Relaxed surfaces of Ti21N23 (P4/mmm)

Miller indices refer to the conventional cell with roughly a = 3.0 Å, c = 47.7 Å. A slab's termination, or an adsorbate's site, needn't be the most stable one. Unless it was free, the lattice is the bulk crystal's, which may come from another functional.

A (001) slab (23 N and 21 Ti atoms), relaxed in r2SCAN with the first 36 atoms held:
44
Lattice="2.9864 0 0 0 2.9864 0 0 0 60.3053" pbc="T T F"
N 0 0 12.699
Ti 1.493 1.493 12.689
Ti 0 0 14.833
N 1.493 1.493 14.827
N 0 0 16.944
Ti 1.493 1.493 16.948
Ti 0 0 19.058
N 1.493 1.493 19.067
N 0 0 21.18
Ti 1.493 1.493 21.184
Ti 0 0 23.3
N 1.493 1.493 23.3
N 0 0 25.419
Ti 1.493 1.493 25.417
Ti 0 0 27.539
N 1.493 1.493 27.534
N 0 0 29.655
Ti 1.493 1.493 29.652
Ti 0 0 31.772
N 1.493 1.493 31.772
N 0 0 33.888
Ti 1.493 1.493 33.892
Ti 0 0 36.004
N 1.493 1.493 36.009
N 0 0 38.125
Ti 1.493 1.493 38.126
Ti 0 0 40.244
N 1.493 1.493 40.243
N 0 0 42.363
Ti 1.493 1.493 42.36
Ti 0 0 44.486
N 1.493 1.493 44.476
N 0 0 46.6
Ti 1.493 1.493 46.595
Ti 0 0 48.71
N 1.493 1.493 48.716
N 0 0 7.326
N 0 0 8.431
Ti 0 0 10.626
N 1.493 1.493 10.599
N 0 0 50.84
Ti 1.493 1.493 50.821
Ti 0 0 52.831
N 1.493 1.493 52.999

A (112) slab (115 N and 105 Ti atoms), relaxed in r2SCAN with the first 92 atoms held:
220
Lattice="4.2234 0 0 0 47.9035 0 0 0 26.8491" pbc="T T F"
N 0 22.832 11.271
N 0 47.345 11.321
Ti 2.112 47.345 11.321
N 0 23.954 11.371
N 2.112 1.55 11.508
Ti 0 1.553 11.508
Ti 0 26.058 11.557
N 2.112 26.093 11.56
N 0 3.663 11.695
Ti 2.112 3.658 11.694
N 0 28.161 11.743
Ti 2.112 28.15 11.742
Ti 0 5.771 11.881
N 2.112 5.77 11.881
Ti 0 30.287 11.931
N 2.112 30.28 11.931
N 0 7.88 12.068
Ti 2.112 7.88 12.068
N 0 32.389 12.117
Ti 2.112 32.393 12.118
Ti 0 9.988 12.255
N 2.112 9.991 12.255
Ti 0 34.494 12.304
N 2.112 34.504 12.304
N 0 12.097 12.441
Ti 2.112 12.106 12.442
N 0 36.609 12.491
Ti 2.112 36.612 12.491
Ti 0 14.207 12.628
N 2.112 14.212 12.628
Ti 0 38.72 12.678
N 2.112 38.72 12.678
N 0 16.32 12.815
Ti 2.112 16.314 12.814
N 0 40.831 12.864
Ti 2.112 40.829 12.864
N 2.112 18.44 13.003
Ti 0 18.45 13.004
Ti 0 42.942 13.051
N 2.112 42.938 13.051
N 0 20.507 13.186
Ti 2.112 20.543 13.189
Ti 2.112 45.047 13.238
N 0 45.05 13.238
N 2.112 22.646 13.375
Ti 0 47.159 13.425
N 2.112 47.159 13.425
N 2.112 23.768 13.474
N 0 1.364 13.611
Ti 2.112 1.367 13.611
N 0 25.907 13.664
Ti 2.112 25.872 13.66
Ti 0 3.472 13.798
N 2.112 3.476 13.798
Ti 0 27.964 13.846
N 2.112 27.974 13.847
N 0 5.584 13.985
Ti 2.112 5.585 13.985
N 0 30.094 14.034
Ti 2.112 30.1 14.035
Ti 0 7.694 14.171
N 2.112 7.694 14.171
Ti 0 32.207 14.221
N 2.112 32.202 14.221
N 0 9.805 14.358
Ti 2.112 9.802 14.358
N 0 34.318 14.408
Ti 2.112 34.308 14.407
Ti 0 11.92 14.545
N 2.112 11.91 14.545
Ti 0 36.426 14.595
N 2.112 36.423 14.594
N 0 14.025 14.732
Ti 2.112 14.021 14.731
N 0 38.534 14.781
Ti 2.112 38.534 14.781
Ti 0 16.128 14.918
N 2.112 16.134 14.918
Ti 0 40.643 14.968
N 2.112 40.644 14.968
N 0 18.254 15.106
Ti 2.112 18.264 15.107
N 0 42.752 15.154
Ti 2.112 42.756 15.155
N 2.112 20.321 15.289
Ti 0 20.356 15.292
Ti 0 44.861 15.341
N 2.112 44.864 15.341
N 0 22.46 15.478
N 0 46.973 15.528
Ti 2.112 46.973 15.528
N 0 23.582 15.578
N 2.112 26.621 7.368
Ti 0 26.725 7.519
N 0 28.662 7.498
Ti 2.112 28.66 7.683
N 2.112 30.756 7.67
Ti 0 30.727 7.847
N 0 32.83 7.858
Ti 2.112 32.803 8.023
N 2.112 34.921 8.037
Ti 0 34.908 8.208
N 0 37.018 8.223
Ti 2.112 37.004 8.394
N 2.112 39.118 8.408
Ti 0 39.1 8.578
N 0 41.222 8.596
Ti 2.112 41.204 8.764
N 2.112 43.327 8.781
N 2.112 23.072 8.867
Ti 0 43.312 8.95
N 0 45.434 8.969
N 2.112 24.149 9.117
Ti 2.112 45.418 9.138
N 2.112 47.54 9.159
N 0 1.744 9.346
Ti 0 47.525 9.328
N 0 26.308 9.414
Ti 2.112 1.728 9.515
N 2.112 3.853 9.534
Ti 2.112 26.331 9.474
Ti 0 3.838 9.702
N 0 5.96 9.721
Ti 0 28.416 9.67
N 2.112 28.411 9.669
N 0 30.523 9.839
Ti 2.112 30.519 9.846
Ti 2.112 5.948 9.889
N 2.112 8.07 9.905
Ti 0 32.627 10.021
N 2.112 32.608 10.016
Ti 0 8.055 10.075
N 0 10.18 10.095
N 0 34.718 10.203
Ti 2.112 34.705 10.198
Ti 2.112 10.163 10.262
N 2.112 12.281 10.28
Ti 0 12.272 10.449
Ti 0 36.81 10.384
N 2.112 36.817 10.385
N 0 14.389 10.466
Ti 2.112 14.379 10.635
N 2.112 16.486 10.65
N 0 38.918 10.571
Ti 2.112 38.927 10.572
Ti 0 16.473 10.821
Ti 0 41.026 10.757
N 2.112 41.027 10.758
N 0 18.611 10.865
N 0 43.131 10.944
Ti 2.112 43.129 10.942
Ti 2.112 18.593 11.018
N 2.112 20.596 11.105
Ti 0 45.236 11.129
N 2.112 45.238 11.13
Ti 0 20.623 11.234
Ti 0 25.791 15.615
Ti 0 1.179 15.72
N 2.112 1.176 15.719
N 2.112 25.818 15.745
Ti 2.112 27.821 15.831
N 0 3.283 15.906
Ti 2.112 3.285 15.907
N 0 27.803 15.984
Ti 0 29.941 16.028
Ti 0 5.388 16.093
N 2.112 5.387 16.091
N 2.112 29.928 16.2
Ti 2.112 32.035 16.214
N 0 7.496 16.278
Ti 2.112 7.488 16.277
N 0 32.025 16.383
Ti 0 34.142 16.401
Ti 0 9.605 16.465
N 2.112 9.597 16.464
N 0 11.696 16.647
N 2.112 34.133 16.569
Ti 2.112 36.251 16.587
Ti 2.112 11.709 16.651
Ti 0 13.787 16.828
N 2.112 13.806 16.833
N 0 36.234 16.755
Ti 0 38.359 16.774
N 2.112 38.344 16.944
N 0 15.891 17.01
Ti 2.112 15.895 17.003
Ti 2.112 40.466 16.96
N 0 40.454 17.128
Ti 0 42.576 17.147
Ti 0 17.998 17.179
N 2.112 18.003 17.181
N 2.112 42.561 17.315
Ti 2.112 44.686 17.334
N 0 20.107 17.435
Ti 2.112 20.083 17.375
N 0 44.67 17.503
Ti 0 46.793 17.521
Ti 2.112 0.996 17.711
N 2.112 22.266 17.732
N 2.112 46.778 17.69
N 0 0.98 17.88
Ti 0 3.103 17.899
N 2.112 23.342 17.982
N 2.112 3.087 18.068
Ti 2.112 5.21 18.085
N 0 5.193 18.253
Ti 0 7.314 18.271
N 2.112 7.296 18.441
Ti 2.112 9.411 18.455
N 0 9.397 18.626
Ti 0 11.506 18.641
N 2.112 11.493 18.812
Ti 2.112 13.612 18.826
N 0 13.584 18.991
Ti 0 15.687 19.002
N 2.112 15.658 19.179
Ti 2.112 17.754 19.166
Ti 0 19.689 19.33
N 0 17.752 19.351
N 2.112 19.793 19.481

A (111) slab (115 N and 105 Ti atoms), relaxed in r2SCAN with the first 82 atoms held:
220
Lattice="4.2234 0 0 2.1117 47.7637 0 0 0 25.1548" pbc="T T F"
Ti 2.112 1.931 10.633
N 4.223 1.928 10.633
N 2.112 4.047 10.727
Ti 4.223 4.042 10.726
Ti 2.112 6.162 10.82
N 4.223 6.16 10.82
N 2.112 8.277 10.914
Ti 4.223 8.277 10.914
Ti 2.112 10.391 11.007
N 4.223 10.394 11.008
N 2.112 12.505 11.101
Ti 4.223 12.515 11.101
Ti 2.112 14.622 11.195
N 4.223 14.627 11.195
N 2.112 16.741 11.288
Ti 4.223 16.735 11.288
Ti 2.112 18.878 11.383
N 4.223 18.867 11.383
N 2.112 20.941 11.474
Ti 4.223 20.976 11.476
N 4.223 23.086 11.569
N 4.223 24.211 11.619
Ti 4.223 26.321 11.712
N 2.112 26.356 11.714
Ti 2.112 28.419 11.805
N 4.223 28.43 11.806
N 2.112 30.556 11.9
Ti 4.223 30.562 11.9
Ti 2.112 32.675 11.994
N 4.223 32.67 11.993
N 2.112 34.792 12.087
Ti 4.223 34.782 12.087
Ti 2.112 36.906 12.181
N 4.223 36.903 12.181
N 2.112 39.02 12.274
Ti 4.223 39.02 12.274
Ti 2.112 41.135 12.368
N 4.223 41.137 12.368
N 2.112 43.25 12.462
Ti 4.223 43.255 12.462
Ti 2.112 45.366 12.555
N 4.223 45.369 12.555
N 2.112 47.484 12.649
Ti 4.223 47.484 12.649
N 2.112 1.835 12.743
Ti 4.223 1.838 12.743
Ti 2.112 3.949 12.836
N 4.223 3.953 12.836
N 2.112 6.067 12.93
Ti 4.223 6.068 12.93
Ti 2.112 8.184 13.024
N 4.223 8.183 13.023
N 2.112 10.301 13.117
Ti 4.223 10.298 13.117
Ti 2.112 12.421 13.211
N 4.223 12.412 13.211
N 2.112 14.533 13.305
Ti 4.223 14.529 13.304
Ti 2.112 16.642 13.398
N 4.223 16.648 13.398
N 2.112 18.774 13.492
Ti 4.223 18.784 13.493
N 4.223 20.847 13.584
Ti 2.112 20.883 13.586
N 2.112 22.993 13.679
N 2.112 24.118 13.729
Ti 2.112 26.227 13.822
N 4.223 26.263 13.824
N 2.112 28.336 13.915
Ti 4.223 28.326 13.915
Ti 2.112 30.469 14.01
N 4.223 30.462 14.009
N 2.112 32.577 14.103
Ti 4.223 32.581 14.103
Ti 2.112 34.689 14.196
N 4.223 34.698 14.197
N 2.112 36.809 14.29
Ti 4.223 36.813 14.29
Ti 2.112 38.927 14.384
N 4.223 38.927 14.384
N 2.112 41.043 14.478
Ti 4.223 41.042 14.478
N 4.223 23.565 6.644
N 4.223 24.616 6.981
N 2.112 26.711 7.517
Ti 4.223 26.728 7.647
N 4.223 28.712 7.572
N 2.112 30.817 7.634
Ti 2.112 28.693 7.747
N 4.223 32.907 7.717
Ti 4.223 30.793 7.805
N 2.112 35.011 7.806
Ti 2.112 32.893 7.884
N 4.223 37.116 7.898
Ti 4.223 35.007 7.977
N 2.112 39.226 7.993
Ti 2.112 37.106 8.07
N 4.223 41.336 8.087
Ti 4.223 39.212 8.162
N 2.112 43.449 8.179
Ti 2.112 41.33 8.255
Ti 4.223 43.445 8.349
N 4.223 45.564 8.273
Ti 2.112 45.554 8.443
N 2.112 47.677 8.369
N 2.112 2.027 8.465
Ti 4.223 47.668 8.537
Ti 4.223 2.022 8.634
N 4.223 4.143 8.56
Ti 2.112 4.137 8.729
N 2.112 6.256 8.652
N 4.223 8.371 8.746
Ti 4.223 6.25 8.822
N 2.112 10.485 8.842
Ti 2.112 8.361 8.915
N 4.223 12.594 8.935
Ti 4.223 10.477 9.009
N 2.112 14.708 9.025
Ti 2.112 12.595 9.104
N 4.223 16.807 9.117
Ti 4.223 14.706 9.196
N 2.112 18.935 9.242
Ti 2.112 16.798 9.29
N 2.112 23.105 9.335
Ti 4.223 18.926 9.392
N 4.223 20.926 9.394
N 2.112 24.242 9.408
Ti 2.112 20.973 9.505
Ti 2.112 26.335 9.615
N 4.223 26.435 9.579
N 2.112 28.547 9.723
Ti 4.223 28.568 9.727
Ti 2.112 30.714 9.812
N 4.223 30.682 9.802
N 2.112 32.796 9.887
Ti 4.223 32.792 9.884
Ti 2.112 34.889 9.972
N 4.223 34.904 9.975
N 2.112 37.01 10.067
Ti 4.223 37.014 10.07
Ti 2.112 39.128 10.161
N 4.223 39.124 10.162
N 2.112 41.238 10.254
Ti 4.223 41.236 10.253
Ti 2.112 43.349 10.346
N 4.223 43.35 10.348
N 2.112 45.465 10.441
Ti 4.223 45.463 10.44
Ti 2.112 47.582 10.534
N 4.223 47.579 10.536
Ti 2.112 43.162 14.577
N 4.223 43.156 14.575
N 2.112 45.273 14.669
Ti 4.223 45.271 14.671
Ti 2.112 47.384 14.765
N 4.223 47.388 14.763
Ti 2.112 1.741 14.858
N 4.223 1.738 14.858
N 2.112 3.853 14.951
Ti 4.223 3.855 14.953
Ti 2.112 5.965 15.045
N 4.223 5.966 15.043
N 2.112 8.08 15.136
Ti 4.223 8.074 15.137
Ti 2.112 10.194 15.229
N 4.223 10.192 15.231
N 2.112 12.299 15.323
Ti 4.223 12.314 15.326
Ti 2.112 14.404 15.413
N 4.223 14.409 15.412
N 2.112 16.516 15.494
Ti 4.223 16.493 15.485
Ti 2.112 18.63 15.568
N 4.223 18.65 15.574
N 2.112 20.758 15.734
Ti 4.223 20.852 15.683
Ti 4.223 26.236 15.792
N 4.223 22.958 15.885
N 4.223 24.094 15.948
N 2.112 26.279 15.913
Ti 2.112 28.278 15.905
Ti 4.223 30.406 16.007
N 4.223 28.271 16.056
Ti 2.112 32.499 16.102
N 2.112 30.398 16.181
Ti 4.223 34.609 16.194
N 4.223 32.495 16.273
Ti 2.112 36.725 16.288
N 2.112 34.61 16.364
Ti 4.223 38.842 16.383
N 4.223 36.719 16.456
Ti 2.112 40.953 16.476
N 2.112 38.831 16.552
N 4.223 40.946 16.647
Ti 4.223 43.064 16.573
N 2.112 43.06 16.742
Ti 2.112 45.182 16.668
N 4.223 45.176 16.836
Ti 4.223 47.3 16.762
Ti 4.223 1.649 16.856
Ti 2.112 3.758 16.95
N 2.112 47.29 16.93
N 2.112 1.64 17.026
Ti 4.223 5.875 17.043
N 4.223 3.755 17.119
Ti 2.112 7.993 17.136
N 2.112 5.867 17.21
Ti 4.223 10.094 17.228
N 4.223 7.977 17.305
Ti 2.112 12.193 17.321
N 2.112 10.088 17.401
Ti 4.223 14.315 17.414
N 4.223 12.194 17.491
Ti 2.112 16.41 17.491
N 2.112 14.295 17.579
Ti 4.223 18.488 17.554
Ti 2.112 20.424 17.642
N 4.223 16.386 17.666
N 2.112 18.489 17.739
N 4.223 20.521 17.792

A (113) slab (115 N and 105 Ti atoms), relaxed in r2SCAN with the first 114 atoms held:
220
Lattice="4.2234 0 0 2.1117 48.1357 0 0 0 28.6492" pbc="T T F"
Ti 2.112 42.828 11.674
N 4.223 42.823 11.674
Ti 2.112 11.77 11.811
N 4.223 11.76 11.81
Ti 2.112 27.829 11.813
N 4.223 27.839 11.814
N 2.112 44.926 11.953
Ti 4.223 44.922 11.952
N 2.112 13.865 12.089
Ti 4.223 13.861 12.089
N 2.112 29.949 12.095
Ti 4.223 29.955 12.095
Ti 2.112 47.024 12.231
N 4.223 47.024 12.231
Ti 2.112 15.957 12.367
N 4.223 15.963 12.368
N 4.223 32.047 12.373
Ti 2.112 32.052 12.374
Ti 2.112 0.99 12.51
N 4.223 0.987 12.51
N 2.112 18.073 12.648
Ti 4.223 18.083 12.649
Ti 4.223 34.143 12.651
N 2.112 34.152 12.653
N 2.112 3.089 12.789
Ti 4.223 3.084 12.788
N 4.223 20.13 12.921
Ti 2.112 20.166 12.926
N 4.223 36.247 12.931
Ti 2.112 36.25 12.931
Ti 2.112 5.188 13.068
N 4.223 5.186 13.067
N 2.112 22.259 13.204
N 2.112 38.348 13.21
Ti 4.223 38.348 13.21
N 2.112 7.286 13.346
Ti 4.223 7.287 13.346
N 2.112 23.375 13.352
Ti 2.112 40.447 13.488
N 4.223 40.448 13.488
Ti 2.112 9.384 13.625
N 4.223 9.387 13.625
Ti 2.112 25.469 13.63
N 4.223 25.504 13.635
N 2.112 42.545 13.767
Ti 4.223 42.55 13.768
N 2.112 11.482 13.903
Ti 4.223 11.492 13.905
N 2.112 27.562 13.908
Ti 4.223 27.551 13.906
Ti 2.112 44.645 14.046
N 4.223 44.648 14.046
Ti 2.112 13.583 14.182
N 4.223 13.587 14.183
Ti 2.112 29.677 14.189
N 4.223 29.671 14.188
N 2.112 46.746 14.325
Ti 4.223 46.746 14.325
N 2.112 15.686 14.461
Ti 4.223 15.679 14.46
N 2.112 31.769 14.466
Ti 4.223 31.774 14.467
N 2.112 0.709 14.603
Ti 4.223 0.712 14.604
Ti 2.112 17.805 14.743
N 4.223 17.795 14.741
Ti 2.112 33.865 14.745
N 4.223 33.874 14.746
Ti 2.112 2.806 14.882
N 4.223 2.811 14.882
N 2.112 19.853 15.015
Ti 4.223 19.888 15.019
N 2.112 35.969 15.024
Ti 4.223 35.972 15.024
N 2.112 4.908 15.161
Ti 4.223 4.91 15.161
N 4.223 21.981 15.297
Ti 2.112 38.07 15.303
N 4.223 38.07 15.303
Ti 2.112 7.009 15.44
N 4.223 7.008 15.44
N 4.223 23.098 15.445
N 2.112 40.17 15.582
Ti 4.223 40.169 15.582
N 2.112 9.109 15.718
Ti 4.223 9.106 15.718
N 2.112 25.226 15.728
Ti 4.223 25.191 15.723
Ti 2.112 42.272 15.861
N 4.223 42.267 15.86
Ti 2.112 11.214 15.998
N 4.223 11.204 15.997
Ti 2.112 27.273 16
N 4.223 27.284 16.001
N 2.112 44.37 16.139
Ti 4.223 44.367 16.139
N 2.112 13.309 16.276
Ti 4.223 13.305 16.275
N 2.112 29.393 16.281
Ti 4.223 29.399 16.282
Ti 2.112 46.468 16.418
N 4.223 46.468 16.418
Ti 2.112 15.401 16.554
N 4.223 15.408 16.555
Ti 2.112 31.496 16.56
N 4.223 31.491 16.56
Ti 2.112 0.434 16.697
N 4.223 0.431 16.696
N 2.112 17.517 16.835
Ti 4.223 17.527 16.836
N 2.112 33.596 16.839
Ti 4.223 33.587 16.838
N 2.112 2.533 16.976
Ti 4.223 2.529 16.975
N 2.112 26.471 7.393
Ti 4.223 26.587 7.543
N 4.223 28.532 7.575
Ti 2.112 28.534 7.76
N 2.112 30.618 7.853
Ti 4.223 30.573 8.033
N 4.223 32.672 8.14
Ti 2.112 32.64 8.305
N 2.112 34.756 8.407
Ti 4.223 34.737 8.581
N 4.223 36.845 8.684
Ti 2.112 36.821 8.854
N 2.112 38.93 8.964
Ti 4.223 38.908 9.131
N 4.223 41.024 9.242
N 4.223 26.05 9.42
Ti 2.112 41.002 9.41
Ti 2.112 26.206 9.466
N 2.112 43.121 9.522
N 2.112 28.18 9.746
Ti 4.223 28.197 9.743
Ti 4.223 43.095 9.69
N 4.223 45.215 9.802
Ti 2.112 30.265 10.02
N 4.223 30.295 10.011
Ti 2.112 45.191 9.969
N 2.112 47.31 10.081
Ti 4.223 47.29 10.249
N 2.112 32.354 10.283
Ti 4.223 32.389 10.297
N 2.112 1.274 10.357
Ti 4.223 1.252 10.527
N 4.223 3.375 10.638
Ti 2.112 34.449 10.563
N 4.223 34.458 10.565
Ti 2.112 3.35 10.805
N 4.22 22.542 10.832
N 2.112 36.55 10.836
Ti 4.223 36.532 10.833
N 2.112 5.47 10.917
Ti 4.223 5.451 11.085
N 4.222 23.608 11.129
Ti 2.112 38.648 11.117
N 4.223 38.634 11.113
N 4.223 7.567 11.193
Ti 2.112 7.55 11.362
N 2.112 9.675 11.447
N 2.112 40.735 11.394
Ti 4.223 40.735 11.394
N 2.112 25.776 11.505
Ti 4.223 25.801 11.512
Ti 4.223 9.638 11.641
Ti 2.112 35.718 17.008
Ti 2.112 19.56 17.136
N 4.224 19.572 17.126
N 4.223 35.682 17.202
Ti 2.112 4.623 17.256
N 4.223 4.62 17.255
Ti 4.223 37.808 17.287
N 2.112 6.719 17.535
Ti 4.223 6.708 17.532
N 2.117 21.753 17.463
N 2.112 37.789 17.456
Ti 2.112 39.907 17.564
N 2.122 22.831 17.714
N 4.223 39.887 17.733
Ti 2.112 8.815 17.813
N 4.223 8.808 17.814
Ti 4.223 42.006 17.844
N 2.112 41.982 18.011
N 2.112 10.893 18.085
Ti 4.223 10.915 18.087
Ti 2.112 44.105 18.122
N 4.223 44.082 18.292
Ti 2.112 12.969 18.352
N 4.223 12.995 18.363
Ti 4.223 46.203 18.401
N 2.112 15.069 18.636
Ti 4.224 15.069 18.621
N 2.112 46.182 18.568
Ti 4.223 0.165 18.68
N 2.112 0.141 18.847
Ti 2.112 17.177 18.898
N 4.224 17.164 18.899
Ti 2.112 2.259 18.959
N 4.223 2.236 19.127
Ti 4.223 4.354 19.239
Ti 4.224 19.236 19.198
N 2.112 19.278 19.24
N 2.112 4.33 19.407
Ti 2.112 6.449 19.518
N 4.223 6.424 19.686
N 4.224 21.367 19.736
Ti 4.223 8.533 19.794
N 2.112 8.511 19.965
Ti 2.112 10.616 20.068
N 4.222 22.42 20.072
N 4.223 10.596 20.24
Ti 4.224 12.71 20.343
N 2.112 12.678 20.509
Ti 2.112 14.777 20.609
N 4.224 14.738 20.787
Ti 4.224 16.83 20.869
N 2.112 16.817 21.053
Ti 2.112 18.753 21.122
N 4.224 18.843 21.292
